Relaxed crystal structures

KCrF3 (Pm-3m), relaxed in r2SCAN:
{"group": "Pm-3m", "cell": {"a": 4.134}, "sites": [["K", "1a", 0, 0, 0], ["Cr", "1b", 0.5, 0.5, 0.5], ["F", "3c", 0, 0.5, 0.5]]}

RbFeF3 (Pm-3m), relaxed in r2SCAN:
{"group": "Pm-3m", "cell": {"a": 4.16}, "sites": [["Rb", "1a", 0, 0, 0], ["Fe", "1b", 0.5, 0.5, 0.5], ["F", "3c", 0, 0.5, 0.5]]}

RbVF3 (Pm-3m), relaxed in r2SCAN:
{"group": "Pm-3m", "cell": {"a": 4.178}, "sites": [["Rb", "1a", 0, 0, 0], ["V", "1b", 0.5, 0.5, 0.5], ["F", "3c", 0, 0.5, 0.5]]}

RbTiF3 (Pm-3m), relaxed in r2SCAN:
{"group": "Pm-3m", "cell": {"a": 4.242}, "sites": [["Rb", "1a", 0, 0, 0], ["Ti", "1b", 0.5, 0.5, 0.5], ["F", "3c", 0, 0.5, 0.5]]}

MgCrF3 (Pm-3m), relaxed in r2SCAN:
{"group": "Pm-3m", "cell": {"a": 3.914}, "sites": [["Cr", "1a", 0, 0, 0], ["Mg", "1b", 0.5, 0.5, 0.5], ["F", "3c", 0, 0.5, 0.5]]}

LiMnF3 (Pm-3m), relaxed in r2SCAN:
{"group": "Pm-3m", "cell": {"a": 3.605}, "sites": [["Mn", "1a", 0, 0, 0], ["Li", "1b", 0.5, 0.5, 0.5], ["F", "3c", 0, 0.5, 0.5]]}

LiTiF3 (Pm-3m), relaxed in r2SCAN:
{"group": "Pm-3m", "cell": {"a": 3.63}, "sites": [["Ti", "1a", 0, 0, 0], ["Li", "1b", 0.5, 0.5, 0.5], ["F", "3c", 0, 0.5, 0.5]]}

CaMoF3 (Pm-3m), relaxed in r2SCAN:
{"group": "Pm-3m", "cell": {"a": 4.387}, "sites": [["Mo", "1a", 0, 0, 0], ["Ca", "1b", 0.5, 0.5, 0.5], ["F", "3c", 0, 0.5, 0.5]]}

BeCrF3 (Pm-3m), relaxed in r2SCAN:
{"group": "Pm-3m", "cell": {"a": 3.598}, "sites": [["Cr", "1a", 0, 0, 0], ["Be", "1b", 0.5, 0.5, 0.5], ["F", "3c", 0, 0.5, 0.5]]}

LiVF3 (R-3m), relaxed in r2SCAN:
{"group": "R-3m", "cell": {"a": 5.32, "c": 5.793}, "sites": [["Li", "3a", 0, 0, 0], ["V", "3b", 0, 0, 0.5], ["F", "9d", 0.5, 0, 0.5]]}

LiCrF3 (Cmmm), relaxed in r2SCAN:
{"group": "Cmmm", "cell": {"a": 4.819, "b": 5.342, "c": 3.667}, "sites": [["Li", "2a", 0, 0, 0], ["Cr", "2c", 0.5, 0, 0.5], ["F", "2d", 0, 0, 0.5], ["F", "4e", 0.25, 0.25, 0]]}

RbCrF3 (Pm-3m), relaxed in r2SCAN:
{"group": "Pm-3m", "cell": {"a": 4.184}, "sites": [["Rb", "1a", 0, 0, 0], ["Cr", "1b", 0.5, 0.5, 0.5], ["F", "3c", 0, 0.5, 0.5]]}
